Relaxed structures from a DFT study of N on O's site in amorphous In-Ga-Zn oxide (In:Ga:Zn = 2:1:2)

They can include metastable forms and reference structures, such as a clean host or a free molecule. Learned potentials proposed many of the starting structures, and made any amorphous part.

A periodic cell (Ga14In28NO90Zn28, charge +1), relaxed in r2SCAN:
161
Lattice="12.712 0 0 0 12.712 0 0 0 12.712" pbc="T T T"
In 6.492 3.408 0.048
Ga 1.795 4.309 0.042
O 2.416 2.552 0.119
O 7.915 7.486 0.336
In 0.518 11.905 0.343
In 8.878 5.654 0.405
O 7.888 1.945 0.539
O 10.208 0.499 0.722
O 9.962 3.591 0.73
Zn 11.836 3.828 0.739
O 0.391 5.592 0.698
Zn 3.702 6.303 0.761
In 1.457 8.836 0.851
O 9.683 9.824 0.937
O 7.346 11.758 0.951
O 5.16 2.075 1.096
Zn 6.134 8.293 1.185
O 5.423 6.494 1.433
Ga 10.807 8.491 1.371
Zn 3.793 11.153 1.408
Zn 6.426 0.587 1.707
O 0.138 0.725 1.684
O 2.765 4.793 1.658
O 10.325 6.738 1.654
O 7.386 4.54 1.769
O 1.837 10.803 1.771
O 4.498 9.439 1.999
Zn 3.767 3.135 2.051
Zn 8.289 10.487 2.13
In 8.717 2.924 2.365
O 12.656 3.525 2.499
O 1.752 7.53 2.475
In 11.052 0.219 2.586
O 11.997 9.228 2.644
Ga 0.98 2.006 2.739
O 4.934 12.123 2.716
In 1.077 5.38 2.814
Ga 6.114 5.57 2.831
O 6.982 9.254 2.8
O 2.737 1.802 2.952
O 9.542 11.596 3.158
O 7.249 1.612 3.312
O 5.107 4.007 3.397
Zn 10.519 6.112 3.46
In 3.524 8.33 3.475
Ga 5.703 10.553 3.457
O 9.671 4.343 3.667
Zn 1.462 10.827 3.658
O 9.971 1.582 3.751
Ga 0.294 8.138 3.782
Zn 3.69 0.409 3.927
O 12.371 6.429 3.905
O 12.326 11.753 4.038
O 4.629 6.71 4.093
O 7.247 6.321 4.16
Zn 7.852 8.262 4.194
Ga 5.949 2.562 4.271
O 9.741 8.456 4.29
In 10.789 10.309 4.327
O 0.248 1.807 4.502
O 2.041 4.595 4.489
O 1.769 9.062 4.55
In 8.414 0.171 4.564
O 6.977 11.345 4.617
In 11.069 3.106 4.697
Zn 3.835 5.003 4.659
O 4.585 9.726 4.666
O 2.283 12.129 4.851
O 4.847 1.397 5.101
Ga 0.649 0.149 5.214
In 8.331 4.918 5.375
O 12.077 8.813 5.474
O 6.828 3.467 5.582
Zn 1.407 3.36 5.673
O 10.175 6.061 5.677
O 9.627 11.335 5.837
In 5.834 7.045 5.859
Ga 10.535 7.843 5.864
O 7.366 8.607 6.15
O 9.55 3.436 6.334
O 12.227 3.743 6.285
O 4.542 5.296 6.447
Zn 1.045 8.695 6.458
In 3.957 10.109 6.547
Zn 5.715 0.608 6.625
O 7.702 0.582 6.559
In 7.505 10.739 6.572
O 12.617 0.021 6.863
O 7.334 5.874 7.089
O 4.521 8.135 7.059
Zn 10.627 12.324 7.083
O 1.728 2.243 7.164
O 5.46 11.404 7.236
O 2.058 10.107 7.334
In 5.811 3.901 7.357
In 10.649 4.896 7.432
Zn 8.648 2.097 7.46
O 1.558 7.226 7.566
Zn 8.151 7.596 7.719
N 10.121 8.151 7.673
In 12.42 2.192 7.836
O 4.844 2.012 7.93
O 10.432 1.347 8.039
In 3.629 6.494 7.986
O 11.033 7.06 8.241
Ga 3.044 1.611 8.264
In 0.909 11.681 8.432
O 8.374 10.451 8.457
O 2.875 12.519 8.504
O 7.344 3.021 8.648
In 0.658 5.805 8.746
O 11.072 11.347 8.729
O 2.54 4.928 8.849
Ga 10.112 9.765 8.787
O 12.125 4.148 8.892
O 5.409 5.091 9.143
Zn 2.226 9.051 9.079
Zn 4.629 11.712 9.067
O 9.56 4.937 9.217
O 0.158 0.871 9.512
O 0.529 9.905 9.484
Zn 6.193 1.757 9.576
In 7.516 5.065 9.594
O 8.044 7.243 9.7
O 3.403 7.64 9.751
Zn 7.791 11.786 9.766
In 10.838 0.386 9.993
O 2.855 2.24 10.021
Zn 10.071 6.917 9.988
O 3.706 10.254 9.971
O 6.069 12.614 9.958
In 3.914 4.059 10.188
O 10.538 8.95 10.42
Zn 10.861 4.087 10.493
O 0.445 6.729 10.6
O 8.983 0.263 10.898
Zn 2.292 6.782 11.048
Ga 12.189 9.751 11.031
In 1.068 1.926 11.095
O 10.717 2.273 11.051
O 5.294 2.674 11.13
Zn 4.28 8.722 11.115
Zn 2.76 11.248 11.23
In 7.758 8.507 11.322
O 7.949 10.529 11.265
O 7.648 4.688 11.633
O 10.565 5.834 11.594
O 11.553 11.445 11.712
O 1.904 0.148 11.817
O 0.238 3.662 11.799
O 3.136 5.173 11.767
O 1.194 10.172 11.985
Ga 12.167 6.542 12.142
O 5.832 9.11 12.069
In 3.954 1.292 12.181
Zn 6.193 11.098 12.202
Ga 9.512 1.868 12.367
In 9.403 11.52 12.448
O 4.382 11.932 12.411
O 2.989 7.869 12.537
O 12.144 8.344 12.684

A periodic cell (Ga14In28NO90Zn28, charge +1), relaxed in HSE06:
161
Lattice="12.712 0 0 0 12.712 0 0 0 12.712" pbc="T T T"
Ga 1.802 4.301 0.033
O 12.158 8.328 0.004
O 2.44 2.553 0.076
In 6.512 3.388 0.052
O 7.896 7.468 0.322
In 0.525 11.898 0.337
In 8.88 5.658 0.406
O 7.904 1.943 0.55
O 10.207 0.475 0.725
O 9.969 3.58 0.744
Zn 11.847 3.815 0.702
O 0.41 5.587 0.665
Zn 3.708 6.298 0.75
In 1.462 8.819 0.834
O 9.694 9.824 0.937
O 7.347 11.764 0.948
O 5.179 2.094 1.122
Zn 6.119 8.292 1.201
Ga 10.811 8.484 1.375
Zn 3.79 11.14 1.432
O 5.408 6.499 1.476
O 2.772 4.788 1.641
Zn 6.431 0.582 1.735
O 0.128 0.674 1.705
O 10.289 6.742 1.669
O 7.393 4.533 1.768
O 1.823 10.78 1.754
O 4.484 9.423 2.011
Zn 3.772 3.15 2.087
Zn 8.29 10.49 2.115
In 8.719 2.925 2.367
O 0.013 3.521 2.415
O 1.752 7.533 2.464
In 11.034 0.202 2.588
Ga 0.973 1.988 2.714
O 11.966 9.218 2.671
O 4.939 12.113 2.726
In 1.09 5.371 2.79
Ga 6.128 5.552 2.832
O 6.978 9.27 2.807
O 2.729 1.781 2.911
O 9.532 11.59 3.173
O 7.261 1.623 3.327
O 5.115 4.015 3.419
Zn 10.535 6.07 3.451
In 3.509 8.332 3.484
Ga 5.701 10.55 3.474
Zn 1.43 10.82 3.646
O 9.666 4.317 3.69
O 9.963 1.563 3.755
Ga 0.281 8.125 3.777
Zn 3.681 0.416 3.926
O 12.381 6.411 3.873
O 12.291 11.746 4.043
O 4.606 6.737 4.142
O 7.235 6.313 4.165
Zn 7.835 8.26 4.201
Ga 5.961 2.57 4.287
O 9.717 8.475 4.326
In 10.774 10.299 4.337
O 0.216 1.815 4.474
O 2.05 4.578 4.459
O 1.749 9.054 4.532
In 8.41 0.155 4.569
O 6.972 11.342 4.639
Zn 3.829 5.022 4.685
O 4.547 9.753 4.66
In 11.001 3.063 4.755
O 2.241 12.152 4.806
O 4.859 1.393 5.087
Ga 0.617 0.157 5.186
In 8.322 4.932 5.385
O 12.071 8.796 5.475
Zn 1.356 3.36 5.632
O 6.819 3.491 5.596
O 10.172 6.057 5.685
O 9.624 11.336 5.843
In 5.83 7.028 5.878
Ga 10.528 7.84 5.871
O 7.336 8.605 6.155
O 12.193 3.72 6.283
O 9.526 3.455 6.355
Zn 1.057 8.693 6.45
O 7.715 0.596 6.545
O 4.534 5.295 6.483
Zn 5.729 0.605 6.611
In 3.998 10.085 6.559
In 7.514 10.724 6.573
O 12.626 0.025 6.852
O 7.327 5.885 7.081
O 4.531 8.126 7.07
Zn 10.635 12.321 7.092
O 1.719 2.275 7.153
O 5.473 11.394 7.232
O 2.094 10.102 7.318
In 5.824 3.915 7.377
In 10.635 4.908 7.438
Zn 8.645 2.097 7.477
O 1.53 7.159 7.491
Zn 8.14 7.604 7.731
N 10.119 8.14 7.681
In 12.428 2.207 7.842
O 4.856 2.024 7.911
O 10.451 1.36 8.033
In 3.579 6.516 7.961
Ga 3.054 1.643 8.226
O 10.998 7.068 8.241
In 0.955 11.724 8.39
O 8.364 10.427 8.451
O 2.893 12.551 8.47
O 7.348 3.021 8.664
O 11.037 11.355 8.742
In 0.659 5.808 8.75
Ga 10.106 9.761 8.784
O 12.117 4.172 8.868
O 2.549 4.979 8.906
Zn 2.258 9.13 9.093
Zn 4.641 11.735 9.056
O 9.553 4.94 9.218
O 5.441 5.061 9.175
O 0.162 0.889 9.503
O 0.561 9.992 9.464
Zn 6.176 1.764 9.584
In 7.527 5.05 9.624
O 8.045 7.24 9.72
O 3.381 7.675 9.721
Zn 7.801 11.764 9.777
O 6.088 12.615 9.948
In 10.847 0.403 9.983
O 2.861 2.273 9.97
Zn 10.072 6.928 10.001
O 3.724 10.29 9.989
In 3.929 4.06 10.199
O 10.594 8.961 10.404
Zn 10.858 4.088 10.485
O 0.454 6.741 10.586
O 9.012 0.227 10.895
O 10.687 2.276 11.046
Zn 2.315 6.76 11.017
Ga 12.211 9.799 10.996
In 1.118 1.928 11.066
Zn 4.263 8.729 11.117
O 5.287 2.659 11.157
In 7.715 8.493 11.327
O 7.961 10.501 11.274
Zn 2.767 11.262 11.255
O 10.578 5.839 11.6
O 7.652 4.679 11.653
O 11.572 11.455 11.72
O 1.895 0.154 11.823
O 0.26 3.638 11.775
O 3.15 5.167 11.767
O 1.193 10.161 11.977
Ga 12.185 6.551 12.128
O 5.819 9.111 12.072
In 3.979 1.294 12.24
Zn 6.2 11.097 12.213
Ga 9.527 1.855 12.386
In 9.426 11.499 12.432
O 4.379 11.947 12.437
O 2.987 7.86 12.519

A periodic cell (Ga14In28NO90Zn28, net moment 1 μB), relaxed in r2SCAN:
161
Lattice="12.712 0 0 0 12.712 0 0 0 12.712" pbc="T T T"
In 6.502 3.429 0.046
Ga 1.792 4.298 0.023
O 2.503 2.56 0.063
In 0.489 11.893 0.322
In 8.928 5.656 0.374
O 7.973 7.506 0.356
O 7.884 1.959 0.572
O 9.958 3.592 0.74
O 0.359 5.572 0.703
O 10.222 0.5 0.753
Zn 11.824 3.849 0.779
Zn 3.623 6.356 0.814
In 1.277 8.822 0.927
O 9.748 9.879 0.992
O 7.356 11.754 0.998
O 5.173 2.055 1.066
Zn 6.175 8.276 1.205
O 5.396 6.495 1.395
Zn 3.762 11.165 1.435
O 2.741 4.763 1.645
O 10.443 6.638 1.591
Ga 10.705 8.473 1.596
O 0.127 0.64 1.743
Zn 6.423 0.595 1.719
O 7.378 4.559 1.748
O 1.84 10.807 1.77
Zn 3.752 3.098 1.988
O 4.543 9.47 2.008
Zn 8.321 10.469 2.17
In 8.712 2.963 2.385
O 1.822 7.44 2.5
O 12.274 9.119 2.491
In 11.029 0.15 2.635
O 12.605 3.473 2.57
O 4.927 12.127 2.73
Ga 0.959 1.946 2.767
In 1.066 5.339 2.815
Ga 6.102 5.581 2.801
O 6.993 9.253 2.817
O 2.723 1.788 2.93
O 7.232 1.642 3.317
O 9.52 11.577 3.263
O 5.088 4.016 3.36
In 3.53 8.346 3.435
Ga 5.705 10.541 3.458
Zn 10.47 6.294 3.555
O 9.871 8.463 3.614
Zn 1.392 10.791 3.63
O 9.963 1.596 3.728
O 9.681 4.41 3.658
Ga 0.331 8.057 3.807
Zn 3.667 0.399 3.928
O 12.389 6.37 3.958
O 4.625 6.713 4.048
O 7.255 6.338 4.118
Zn 8.023 8.227 4.125
O 12.257 11.623 4.113
Ga 5.925 2.592 4.264
O 0.224 1.706 4.503
O 2.051 4.546 4.479
In 10.695 10.199 4.491
In 8.379 0.204 4.561
In 11.124 3.139 4.578
Zn 3.831 5.014 4.642
O 1.766 9.039 4.553
O 6.925 11.394 4.641
O 4.583 9.706 4.678
O 2.253 12.092 4.818
O 4.814 1.428 5.088
Ga 0.615 0.061 5.24
In 8.348 4.96 5.362
O 12.059 8.734 5.525
O 6.816 3.517 5.556
Zn 1.443 3.308 5.665
O 10.112 6.196 5.683
In 5.826 7.111 5.775
O 9.574 11.296 5.921
O 7.377 8.651 5.993
O 12.252 3.666 6.234
O 9.552 3.437 6.265
O 4.538 5.36 6.42
Zn 1.143 8.715 6.439
O 7.687 0.646 6.531
Ga 10.964 7.605 6.501
Zn 5.701 0.644 6.605
In 3.975 10.123 6.564
In 7.458 10.756 6.582
O 12.601 12.676 6.901
O 7.295 5.912 7.045
O 1.747 2.174 7.128
O 4.629 8.183 7.116
Zn 10.595 12.335 7.117
In 5.819 3.981 7.332
O 2.075 10.157 7.344
O 5.431 11.458 7.256
Zn 8.644 2.13 7.422
In 10.737 4.74 7.395
N 9.76 8.59 7.537
O 1.685 7.34 7.647
Zn 8.085 7.604 7.634
In 12.454 2.128 7.833
O 4.858 2.071 7.898
O 10.419 1.374 8.031
In 3.704 6.533 8.029
O 11.571 6.638 7.992
Ga 3.075 1.629 8.253
O 8.18 10.684 8.536
In 0.931 11.678 8.495
O 2.878 12.546 8.526
O 7.365 3.088 8.623
In 0.677 5.792 8.73
O 2.563 4.919 8.771
Ga 9.883 9.944 8.849
O 10.975 11.41 8.804
O 12.197 3.986 8.915
O 9.604 5.039 9.134
O 5.414 5.132 9.139
Zn 2.196 8.995 9.068
Zn 4.598 11.721 9.103
O 0.149 0.832 9.541
Zn 6.171 1.859 9.542
O 0.499 9.885 9.49
In 7.549 5.11 9.588
O 8.029 7.262 9.651
Zn 10.177 6.936 9.751
O 3.418 7.62 9.824
Zn 7.651 11.92 9.914
O 5.934 0.039 10.028
In 10.792 0.441 10.013
O 2.876 2.263 10.001
O 3.685 10.242 9.982
In 3.893 4.116 10.194
O 10.487 8.894 10.295
Zn 10.904 4.108 10.464
O 0.411 6.659 10.626
O 8.944 0.313 10.976
O 10.663 2.308 11.047
Ga 12.142 9.702 11.04
In 1.106 1.909 11.083
O 5.299 2.752 11.12
Zn 2.221 6.857 11.11
Zn 4.256 8.727 11.172
In 7.793 8.483 11.308
O 7.961 10.525 11.296
Zn 2.744 11.186 11.29
O 10.544 5.835 11.504
O 7.673 4.695 11.617
O 11.515 11.419 11.695
O 1.912 0.13 11.825
O 3.093 5.22 11.761
O 0.235 3.586 11.865
O 1.157 10.159 12.006
In 4.017 1.264 12.115
O 5.853 9.066 12.077
Ga 12.09 6.558 12.175
Zn 6.191 11.02 12.319
Ga 9.504 1.87 12.396
O 4.39 11.898 12.427
In 9.409 11.526 12.477
O 2.905 7.928 12.605
O 12.044 8.366 12.616

A periodic cell (Ga14In28NO90Zn28, net moment 1 μB), relaxed in HSE06:
161
Lattice="12.712 0 0 0 12.712 0 0 0 12.712" pbc="T T T"
O 2.519 2.554 0.041
In 6.52 3.411 0.043
Ga 1.793 4.285 0.019
O 7.946 7.484 0.333
In 0.492 11.884 0.323
In 8.928 5.659 0.367
O 7.895 1.959 0.574
O 10.223 0.48 0.749
O 9.958 3.585 0.746
O 0.359 5.561 0.687
Zn 11.827 3.844 0.772
Zn 3.612 6.353 0.822
In 1.281 8.814 0.921
O 9.755 9.881 0.998
O 7.358 11.761 0.994
O 5.187 2.075 1.085
Zn 6.158 8.277 1.218
O 5.374 6.503 1.439
Zn 3.762 11.159 1.45
O 2.73 4.752 1.636
O 10.407 6.65 1.599
Ga 10.716 8.473 1.587
Zn 6.425 0.592 1.74
O 7.376 4.552 1.739
O 0.113 0.602 1.762
O 1.834 10.796 1.757
Zn 3.752 3.106 2.018
O 4.531 9.463 2.028
Zn 8.322 10.478 2.163
In 8.71 2.969 2.38
O 12.627 3.468 2.547
O 1.834 7.436 2.491
O 12.283 9.105 2.476
In 11.007 0.144 2.632
O 4.929 12.121 2.741
Ga 0.942 1.931 2.759
In 1.068 5.33 2.806
Ga 6.112 5.565 2.802
O 6.989 9.268 2.82
O 2.706 1.782 2.913
O 7.241 1.655 3.327
O 9.508 11.586 3.278
O 5.093 4.023 3.381
In 3.524 8.346 3.449
Zn 10.472 6.282 3.549
Ga 5.7 10.538 3.474
O 9.866 8.485 3.627
Zn 1.369 10.788 3.617
O 9.957 1.59 3.724
O 9.67 4.392 3.669
Ga 0.328 8.052 3.793
Zn 3.657 0.408 3.93
O 12.394 6.366 3.931
O 7.248 6.33 4.117
O 4.609 6.734 4.095
Zn 8.014 8.229 4.124
O 12.227 11.617 4.114
Ga 5.935 2.599 4.279
O 0.2 1.707 4.494
O 2.053 4.546 4.47
O 1.754 9.033 4.535
In 10.68 10.202 4.5
In 8.367 0.2 4.561
In 11.084 3.121 4.601
Zn 3.825 5.032 4.668
O 4.559 9.722 4.682
O 6.924 11.392 4.658
O 2.216 12.11 4.781
O 4.828 1.422 5.079
Ga 0.586 0.06 5.223
In 8.343 4.967 5.369
O 12.057 8.728 5.518
Zn 1.402 3.3 5.632
O 6.812 3.532 5.57
O 10.107 6.194 5.672
In 5.832 7.094 5.788
O 9.576 11.286 5.931
O 7.364 8.647 5.998
O 12.225 3.65 6.227
O 9.544 3.458 6.277
Zn 1.15 8.731 6.428
O 7.7 0.661 6.515
O 4.537 5.356 6.451
Ga 10.967 7.597 6.486
Zn 5.713 0.634 6.597
In 4.015 10.093 6.583
In 7.469 10.739 6.579
O 12.613 12.67 6.899
O 7.29 5.918 7.036
O 1.739 2.196 7.124
O 4.649 8.168 7.128
Zn 10.607 12.33 7.125
In 5.829 3.988 7.347
O 2.11 10.163 7.33
O 5.444 11.446 7.254
Zn 8.645 2.139 7.424
In 10.736 4.748 7.396
N 9.769 8.578 7.537
O 1.685 7.345 7.635
Zn 8.068 7.612 7.652
In 12.46 2.14 7.838
O 4.863 2.08 7.888
O 10.435 1.384 8.021
In 3.688 6.545 8.026
O 11.583 6.625 7.961
Ga 3.077 1.654 8.233
O 8.179 10.652 8.525
In 0.97 11.703 8.472
O 2.889 12.574 8.519
O 7.367 3.091 8.633
In 0.676 5.806 8.721
O 2.564 4.957 8.802
Ga 9.89 9.938 8.848
O 10.946 11.422 8.819
O 12.193 4 8.898
O 9.6 5.058 9.128
Zn 2.206 9.02 9.059
Zn 4.608 11.734 9.099
O 5.432 5.11 9.161
O 0.149 0.846 9.536
Zn 6.153 1.863 9.548
O 0.525 9.944 9.485
In 7.556 5.1 9.605
O 8.022 7.261 9.667
Zn 10.173 6.942 9.771
O 3.419 7.639 9.811
Zn 7.672 11.895 9.912
O 5.966 0.03 10.008
In 10.795 0.462 9.996
O 2.868 2.297 9.967
O 3.687 10.265 9.991
In 3.898 4.118 10.198
O 10.535 8.892 10.27
Zn 10.899 4.108 10.451
O 0.426 6.654 10.614
O 8.973 0.281 10.973
O 10.632 2.312 11.037
Ga 12.163 9.718 11.029
In 1.137 1.906 11.066
O 5.288 2.739 11.139
Zn 2.245 6.835 11.091
Zn 4.235 8.742 11.179
In 7.742 8.475 11.31
O 7.975 10.5 11.3
Zn 2.736 11.201 11.296
O 10.555 5.831 11.51
O 7.674 4.689 11.624
O 11.531 11.407 11.716
O 1.893 0.135 11.831
O 3.099 5.205 11.763
O 0.249 3.554 11.868
O 1.161 10.152 12.009
O 5.838 9.079 12.083
In 4.031 1.272 12.167
Ga 12.109 6.557 12.158
Zn 6.197 11.03 12.323
Ga 9.514 1.856 12.406
O 4.386 11.92 12.441
In 9.433 11.504 12.461
O 2.896 7.918 12.597
O 12.057 8.354 12.615

A periodic cell (Ga14In28NO90Zn28, charge -1), relaxed in r2SCAN:
161
Lattice="12.712 0 0 0 12.712 0 0 0 12.712" pbc="T T T"
In 6.498 3.431 0.038
Ga 1.771 4.31 0.016
O 2.487 2.575 0.059
In 0.524 11.925 0.334
In 8.929 5.668 0.359
O 7.96 7.506 0.396
O 7.878 1.965 0.559
O 9.951 3.608 0.736
O 0.346 5.592 0.674
O 10.191 0.53 0.751
Zn 11.812 3.883 0.785
Zn 3.594 6.374 0.817
In 1.267 8.831 0.947
O 9.747 9.889 0.938
O 7.36 11.751 1.039
O 5.169 2.061 1.074
Zn 6.171 8.268 1.241
O 5.365 6.488 1.405
Zn 3.772 11.158 1.448
O 2.725 4.766 1.639
O 10.43 6.65 1.595
Ga 10.689 8.493 1.612
Zn 6.418 0.591 1.734
O 0.109 0.681 1.711
O 7.358 4.554 1.743
O 1.852 10.825 1.794
Zn 3.756 3.118 2.002
O 4.532 9.461 2.034
Zn 8.342 10.427 2.178
In 8.698 2.96 2.378
O 1.824 7.439 2.515
O 12.293 9.123 2.482
In 11.024 0.156 2.613
O 12.611 3.484 2.565
Ga 0.975 1.955 2.74
O 4.935 12.12 2.743
In 1.064 5.356 2.815
Ga 6.082 5.571 2.801
O 2.738 1.767 2.897
O 6.994 9.239 2.852
O 9.516 11.595 3.249
O 7.224 1.645 3.323
O 5.069 4.015 3.379
Zn 10.439 6.291 3.531
In 3.51 8.352 3.465
O 9.846 8.601 3.487
Ga 5.712 10.529 3.476
O 9.958 1.584 3.724
O 9.679 4.38 3.654
Zn 1.396 10.773 3.651
Ga 0.292 8.062 3.833
Zn 3.672 0.393 3.932
O 12.366 6.367 3.934
O 7.217 6.33 4.108
O 4.599 6.723 4.078
Zn 8.08 8.175 4.141
O 12.265 11.634 4.093
Ga 5.922 2.596 4.279
O 0.248 1.681 4.459
In 11.13 3.117 4.541
O 2.046 4.518 4.471
In 10.699 10.226 4.49
In 8.377 0.195 4.564
O 1.738 9.023 4.585
Zn 3.812 5.031 4.678
O 4.562 9.724 4.696
O 6.915 11.397 4.666
O 2.265 12.082 4.828
O 4.815 1.423 5.098
Ga 0.623 0.056 5.234
In 8.345 4.988 5.371
O 9.866 6.467 5.452
O 12.006 8.758 5.523
Zn 1.433 3.269 5.647
O 6.819 3.526 5.561
In 5.841 7.126 5.783
O 9.567 11.304 5.912
O 7.42 8.632 5.997
O 12.241 3.497 6.223
O 9.542 3.47 6.267
O 4.55 5.377 6.435
O 7.694 0.669 6.53
Ga 10.938 7.553 6.509
Zn 1.091 8.697 6.476
Zn 5.714 0.633 6.612
In 3.95 10.131 6.585
In 7.464 10.716 6.586
O 12.603 12.665 6.893
O 1.776 2.142 7.114
O 7.285 5.915 7.072
O 4.665 8.212 7.134
Zn 10.58 12.318 7.133
In 5.835 3.997 7.343
O 12.013 6.255 7.254
O 2.041 10.175 7.341
O 5.436 11.449 7.263
Zn 8.649 2.137 7.428
In 10.794 4.622 7.429
Zn 8.164 7.609 7.62
O 1.769 7.437 7.743
In 12.482 2.064 7.841
O 4.877 2.073 7.905
N 9.978 8.22 7.938
O 10.415 1.358 8.038
In 3.772 6.561 8.073
Ga 3.095 1.616 8.254
O 8.251 10.639 8.508
In 0.914 11.65 8.506
O 2.878 12.537 8.549
O 7.388 3.109 8.638
O 2.609 4.918 8.73
In 0.73 5.764 8.655
Ga 9.953 9.853 8.843
O 11.008 11.377 8.788
O 12.235 3.927 8.943
O 9.661 5.13 9.103
Zn 2.202 8.985 9.094
Zn 4.605 11.716 9.115
O 5.42 5.129 9.155
Zn 6.19 1.865 9.546
O 0.495 9.873 9.543
O 0.156 0.801 9.556
In 7.572 5.146 9.583
Zn 10.047 7.095 9.677
O 7.913 7.275 9.722
O 3.471 7.603 9.877
Zn 7.676 11.888 9.86
O 5.969 0.035 9.988
In 10.8 0.42 10.023
O 2.862 2.278 9.987
O 3.69 10.23 9.991
In 3.891 4.119 10.195
Zn 10.922 4.153 10.473
O 10.387 9.072 10.527
O 0.392 6.633 10.553
O 8.943 0.308 10.948
O 10.632 2.333 11.012
In 1.102 1.92 11.075
O 5.287 2.74 11.122
Zn 2.188 6.872 11.094
Ga 12.11 9.755 11.093
Zn 4.29 8.718 11.199
O 7.887 10.574 11.316
Zn 2.75 11.182 11.293
In 7.831 8.529 11.363
O 10.517 5.881 11.483
O 7.694 4.673 11.606
O 3.063 5.227 11.746
O 11.541 11.512 11.716
O 1.948 0.151 11.821
O 0.213 3.58 11.871
O 1.16 10.192 12.038
In 4 1.269 12.138
Ga 12.082 6.581 12.122
O 5.853 9.073 12.135
Zn 6.187 11.034 12.346
Ga 9.5 1.899 12.38
O 4.394 11.902 12.439
In 9.39 11.548 12.466
O 2.869 7.929 12.603
O 12.077 8.369 12.618

A periodic cell (Ga14In28NO90Zn28, charge -1), relaxed in HSE06:
161
Lattice="12.712 0 0 0 12.712 0 0 0 12.712" pbc="T T T"
O 2.51 2.574 0.037
In 6.517 3.41 0.033
Ga 1.773 4.299 0.014
In 8.931 5.673 0.348
In 0.526 11.92 0.331
O 7.931 7.485 0.375
O 7.893 1.962 0.561
O 10.194 0.502 0.747
O 9.954 3.597 0.745
O 0.348 5.583 0.656
Zn 11.818 3.881 0.78
Zn 3.581 6.375 0.826
In 1.267 8.823 0.94
O 9.759 9.897 0.947
O 7.361 11.754 1.034
O 5.185 2.077 1.09
Zn 6.151 8.269 1.257
O 5.343 6.494 1.449
Zn 3.773 11.15 1.463
O 2.717 4.757 1.632
O 10.394 6.665 1.603
Ga 10.688 8.5 1.624
O 0.1 0.641 1.734
O 7.36 4.544 1.734
Zn 6.423 0.586 1.755
O 1.846 10.814 1.78
Zn 3.756 3.124 2.026
O 4.521 9.453 2.053
Zn 8.346 10.438 2.177
In 8.7 2.965 2.375
O 12.634 3.482 2.545
O 1.835 7.436 2.505
O 12.3 9.111 2.469
In 11.004 0.151 2.612
Ga 0.957 1.942 2.735
In 1.07 5.349 2.808
Ga 6.097 5.55 2.796
O 4.937 12.113 2.754
O 2.72 1.766 2.885
O 6.99 9.254 2.854
O 7.235 1.658 3.331
O 9.504 11.609 3.268
O 5.075 4.02 3.395
Zn 10.448 6.264 3.52
In 3.501 8.354 3.478
O 9.835 8.643 3.485
Ga 5.708 10.527 3.493
Zn 1.373 10.776 3.635
O 9.954 1.582 3.721
O 9.675 4.36 3.667
Ga 0.285 8.059 3.822
Zn 3.664 0.403 3.933
O 12.373 6.364 3.909
O 7.205 6.322 4.106
O 4.575 6.748 4.128
Zn 8.076 8.173 4.137
O 12.237 11.63 4.098
Ga 5.936 2.604 4.293
O 0.224 1.686 4.452
O 2.047 4.525 4.467
In 10.685 10.233 4.506
In 8.367 0.193 4.566
In 11.095 3.098 4.571
O 1.722 9.021 4.566
Zn 3.809 5.045 4.697
O 4.534 9.745 4.697
O 6.915 11.395 4.683
O 2.228 12.105 4.789
O 4.832 1.419 5.087
Ga 0.597 0.059 5.219
In 8.344 5.003 5.377
O 9.844 6.495 5.419
O 11.998 8.752 5.518
Zn 1.396 3.268 5.622
O 6.819 3.546 5.569
In 5.842 7.107 5.793
O 9.568 11.302 5.923
O 7.4 8.63 5.992
O 12.216 3.48 6.227
O 9.537 3.499 6.282
O 7.707 0.692 6.512
O 4.547 5.369 6.464
Ga 10.931 7.542 6.496
Zn 1.098 8.722 6.46
Zn 5.727 0.625 6.604
In 3.994 10.102 6.603
In 7.476 10.699 6.583
O 12.618 12.664 6.894
O 1.771 2.165 7.111
O 7.279 5.922 7.06
O 4.681 8.194 7.145
Zn 10.591 12.318 7.143
O 11.995 6.236 7.244
O 2.08 10.184 7.324
O 5.452 11.436 7.26
Zn 8.654 2.147 7.433
In 5.848 4.006 7.355
In 10.793 4.609 7.458
Zn 8.156 7.616 7.618
O 1.758 7.443 7.725
In 12.493 2.069 7.849
O 4.885 2.084 7.893
N 9.974 8.214 7.924
O 10.432 1.371 8.036
In 3.753 6.567 8.069
Ga 3.102 1.644 8.234
O 8.245 10.603 8.498
In 0.965 11.679 8.482
O 2.896 12.567 8.54
O 7.389 3.117 8.646
In 0.721 5.78 8.643
O 2.601 4.957 8.762
Ga 9.96 9.844 8.838
O 10.978 11.385 8.797
O 12.235 3.933 8.939
O 9.655 5.133 9.115
Zn 2.206 9.002 9.076
Zn 4.618 11.729 9.11
O 5.432 5.11 9.173
O 0.529 9.937 9.532
O 0.163 0.81 9.553
Zn 6.174 1.871 9.55
In 7.576 5.137 9.602
Zn 10.043 7.107 9.675
O 7.908 7.265 9.731
O 3.461 7.621 9.86
Zn 7.695 11.857 9.862
O 6.002 0.03 9.964
In 10.811 0.424 10.016
O 2.856 2.313 9.953
O 3.693 10.254 9.996
In 3.894 4.122 10.199
Zn 10.922 4.144 10.479
O 0.398 6.63 10.538
O 10.45 9.063 10.497
O 8.972 0.266 10.944
O 10.61 2.323 11.01
In 1.136 1.918 11.059
O 5.277 2.728 11.14
Zn 2.205 6.846 11.076
Ga 12.137 9.771 11.076
Zn 4.254 8.734 11.204
O 7.898 10.536 11.32
Zn 2.744 11.196 11.299
In 7.755 8.504 11.359
O 10.53 5.866 11.502
O 7.688 4.673 11.616
O 3.069 5.214 11.748
O 11.56 11.508 11.723
O 1.94 0.159 11.831
O 0.229 3.545 11.877
O 1.164 10.19 12.039
Ga 12.097 6.585 12.107
O 5.827 9.077 12.141
In 4.016 1.272 12.186
Ga 9.516 1.881 12.396
Zn 6.196 11.035 12.353
In 9.413 11.52 12.446
O 4.394 11.92 12.453
O 2.857 7.92 12.592
O 12.097 8.361 12.614
